Relaxed structures: Im-3m Na(110) on Pm-3m Pd3Sn(111)

7 cells of Na(110) on 3 of Pd3Sn(111), with [1-10] along [10-1]; the film is strained by +0.2% and −4.5% in the plane and +1.1% along its normal. The learned potential PET-MAD placed the film on the substrate, for up to three pairs of terminations. DFT then relaxed up to 6 Å on each side of the interface, with the rest of the substrate held and the rest of the film rigid, and the same atoms of each slab alone.

The interface (Na28Pd45Sn15), relaxed in r2SCAN+rVV10:
88
Lattice="5.647 0 0 -2.8235 14.6714 0 0 0 34.56" pbc="T T F"
Sn -0.003 3.262 6.879
Sn 2.82 8.152 6.879
Sn -0.003 13.043 6.879
Pd 1.412 0.815 6.969
Pd 4.245 0.813 6.976
Pd 2.825 3.265 6.969
Pd 1.421 5.703 6.976
Pd 4.236 5.705 6.969
Pd 0.001 8.155 6.969
Pd -1.402 10.594 6.976
Pd 1.412 10.596 6.969
Pd 2.825 13.046 6.969
Sn 0.003 -0.001 9.2
Pd 1.4 2.45 9.219
Pd 4.237 2.452 9.223
Pd -0.001 4.886 9.224
Sn 2.827 4.889 9.2
Pd 1.413 7.342 9.223
Pd 4.224 7.34 9.219
Sn 0.003 9.78 9.2
Pd 2.823 9.776 9.224
Pd -1.41 12.233 9.223
Pd 1.4 12.231 9.219
Pd -0.001 14.666 9.224
Pd 0 1.63 11.505
Sn 2.824 1.63 11.505
Pd 1.412 4.075 11.505
Pd 4.235 4.075 11.505
Sn 0 6.521 11.505
Pd 2.824 6.521 11.505
Pd -1.412 8.966 11.505
Pd 1.412 8.966 11.505
Pd 0 11.411 11.505
Sn 2.824 11.411 11.505
Pd -1.412 13.856 11.505
Pd 1.412 13.856 11.505
Pd 1.412 0.828 13.79
Pd 4.235 0.827 13.788
Sn 0.001 3.247 13.799
Pd 2.825 3.263 13.81
Pd 1.406 5.718 13.787
Pd 4.24 5.718 13.789
Pd 0 8.144 13.79
Sn 2.824 8.154 13.832
Pd -1.427 10.596 13.802
Pd 1.427 10.596 13.804
Sn 0.001 13.043 13.805
Pd 2.824 13.032 13.805
Sn 2.82 4.936 16.035
Sn -0.002 9.785 15.995
Sn 2.821 14.638 16.044
Pd 2.821 0.033 16.055
Pd 1.414 2.445 16.131
Pd 4.237 2.442 16.129
Pd -0.003 4.845 16.052
Pd -1.391 7.334 16.126
Pd 1.393 7.333 16.123
Pd -1.393 12.233 16.128
Pd 1.397 12.234 16.13
Pd 2.822 9.79 16.185
Na 2.823 11.702 18.546
Na 2.825 3.26 18.641
Na -0.002 5.879 18.575
Na 2.822 7.889 18.558
Na 0.003 13.679 18.593
Na 0.003 1.669 18.657
Na -0.003 9.802 18.973
Na 2.826 5.605 21.605
Na 2.828 13.977 21.61
Na 2.827 1.377 21.718
Na 0.004 3.539 21.72
Na 2.827 9.796 21.734
Na 0.004 7.671 21.822
Na 0.003 11.91 21.827
Na -0.002 1.409 24.821
Na 2.822 3.505 24.821
Na -0.002 5.601 24.821
Na 2.822 7.696 24.821
Na -0.002 9.793 24.821
Na 2.822 11.888 24.821
Na -0.002 13.984 24.821
Na 2.822 1.413 27.81
Na -0.002 3.509 27.81
Na 2.822 5.605 27.81
Na -0.002 7.701 27.81
Na 2.822 9.796 27.81
Na -0.002 11.892 27.81
Na 2.822 13.988 27.81

The strained slab of Im-3m Na(110) alone (Na28), relaxed in r2SCAN+rVV10:
28
Lattice="5.647 0 0 -2.8235 14.6714 0 0 0 22.4" pbc="T T F"
Na 0.002 1.409 6.763
Na 2.826 3.505 6.763
Na 0.002 5.601 6.763
Na 2.826 7.697 6.763
Na 0.002 9.793 6.763
Na 2.826 11.888 6.763
Na 0.002 13.984 6.763
Na 2.819 1.409 9.693
Na -0.004 3.505 9.693
Na 2.819 5.601 9.693
Na -0.005 7.697 9.693
Na 2.819 9.793 9.693
Na -0.005 11.889 9.693
Na 2.819 13.984 9.693
Na -0.004 1.409 12.649
Na 2.819 3.504 12.649
Na -0.004 5.6 12.649
Na 2.819 7.696 12.649
Na -0.004 9.792 12.649
Na 2.819 11.888 12.649
Na -0.004 13.984 12.649
Na 2.82 1.413 15.637
Na -0.004 3.508 15.637
Na 2.82 5.604 15.637
Na -0.004 7.7 15.637
Na 2.82 9.796 15.637
Na -0.004 11.892 15.637
Na 2.82 13.988 15.637
